Relaxed crystal structures

In3GaN4 (I-42m), relaxed in r2SCAN:
{"group": "I-42m", "cell": {"a": 4.877, "c": 9.709}, "sites": [["Ga", "2a", 0, 0, 0], ["In", "2b", 0, 0, 0.5], ["In", "4d", 0, 0.5, 0.25], ["N", "8i", 0.2319, 0.2319, 0.1174]]}

InGa4N5 (P3m1), relaxed in r2SCAN:
{"group": "P3m1", "cell": {"a": 3.249, "c": 26.638}, "sites": [["In", "1b", "1/3", "2/3", 0], ["N", "1b", "1/3", "2/3", 0.0804], ["In", "1c", "2/3", "1/3", 0.1142], ["N", "1c", "2/3", "1/3", 0.196], ["Ga", "1b", "1/3", "2/3", 0.2193], ["N", "1b", "1/3", "2/3", 0.2925], ["Ga", "1c", "2/3", "1/3", 0.3157], ["N", "1c", "2/3", "1/3", 0.3889], ["Ga", "1b", "1/3", "2/3", 0.4122], ["N", "1b", "1/3", "2/3", 0.4854], ["Ga", "1c", "2/3", "1/3", 0.5087], ["N", "1c", "2/3", "1/3", 0.5818], ["Ga", "1b", "1/3", "2/3", 0.6052], ["N", "1b", "1/3", "2/3", 0.6783], ["Ga", "1c", "2/3", "1/3", 0.7016], ["N", "1c", "2/3", "1/3", 0.7748], ["Ga", "1b", "1/3", "2/3", 0.7981], ["N", "1b", "1/3", "2/3", 0.8713], ["Ga", "1c", "2/3", "1/3", 0.8945], ["N", "1c", "2/3", "1/3", 0.9667]]}

ScIn2GaN4 (Pmn21), relaxed in r2SCAN:
{"group": "Pmn2_1", "cell": {"a": 6.931, "b": 5.939, "c": 5.494}, "sites": [["In", "4b", 0.2485, 0.3286, 0], ["Sc", "2a", 0, 0.1596, 0.4975], ["Ga", "2a", 0, 0.8282, 0.0025], ["N", "2a", 0, 0.8347, 0.3579], ["N", "2a", 0, 0.1389, 0.8791], ["N", "4b", 0.261, 0.3202, 0.3964]]}

In2GaN3 (Cmc21), relaxed in r2SCANh:
{"group": "Cmc2_1", "cell": {"a": 10.262, "b": 5.917, "c": 5.493}, "sites": [["In", "8b", 0.1629, 0.3285, 0], ["Ga", "4a", 0, 0.1602, 0.5011], ["N", "8b", 0.1549, 0.3216, 0.3933], ["N", "4a", 0, 0.1412, 0.8573]]}

ZnInGaSnN4 (I-4), relaxed in r2SCAN:
{"group": "I-4", "cell": {"a": 4.76, "c": 9.468}, "sites": [["In", "2a", 0, 0, 0], ["Ga", "2b", 0, 0, 0.5], ["Sn", "2c", 0, 0.5, 0.25], ["Zn", "2d", 0, 0.5, 0.75], ["N", "8g", 0.2693, 0.2669, 0.1244]]}

CdInGaGeN4 (I-4), relaxed in r2SCAN:
{"group": "I-4", "cell": {"a": 4.798, "c": 9.16}, "sites": [["Cd", "2a", 0, 0, 0], ["Ga", "2b", 0, 0, 0.5], ["In", "2c", 0, 0.5, 0.25], ["Ge", "2d", 0, 0.5, 0.75], ["N", "8g", 0.3027, 0.2498, 0.1313]]}

ZnIn2Ga4SnN8 (P-4), relaxed in r2SCAN:
{"group": "P-4", "cell": {"a": 4.722, "c": 9.242}, "sites": [["Zn", "1a", 0, 0, 0], ["Sn", "1d", 0.5, 0.5, 0.5], ["In", "2g", 0, 0.5, 0.2359], ["Ga", "1c", 0.5, 0.5, 0], ["Ga", "1b", 0, 0, 0.5], ["Ga", "2g", 0, 0.5, 0.7591], ["N", "4h", 0.2788, 0.2398, 0.1198], ["N", "4h", 0.7772, 0.7442, 0.6226]]}

ZnInGaSnN4 (P-421m), relaxed in r2SCAN:
{"group": "P-42_1m", "cell": {"a": 4.788, "c": 9.394}, "sites": [["Ga", "2a", 0, 0, 0], ["Zn", "2b", 0, 0, 0.5], ["Sn", "2c", 0, 0.5, 0.252], ["In", "2c", 0, 0.5, 0.7469], ["N", "4e", 0.2576, 0.7576, 0.89], ["N", "4e", 0.2426, 0.7426, 0.3781]]}

ZnInGaSnN4 (P-421m), relaxed in r2SCAN:
{"group": "P-42_1m", "cell": {"a": 4.735, "c": 9.575}, "sites": [["Ga", "2a", 0, 0, 0], ["In", "2b", 0, 0, 0.5], ["Sn", "2c", 0, 0.5, 0.2362], ["Zn", "2c", 0, 0.5, 0.7649], ["N", "4e", 0.2488, 0.7488, 0.89], ["N", "4e", 0.252, 0.752, 0.3605]]}
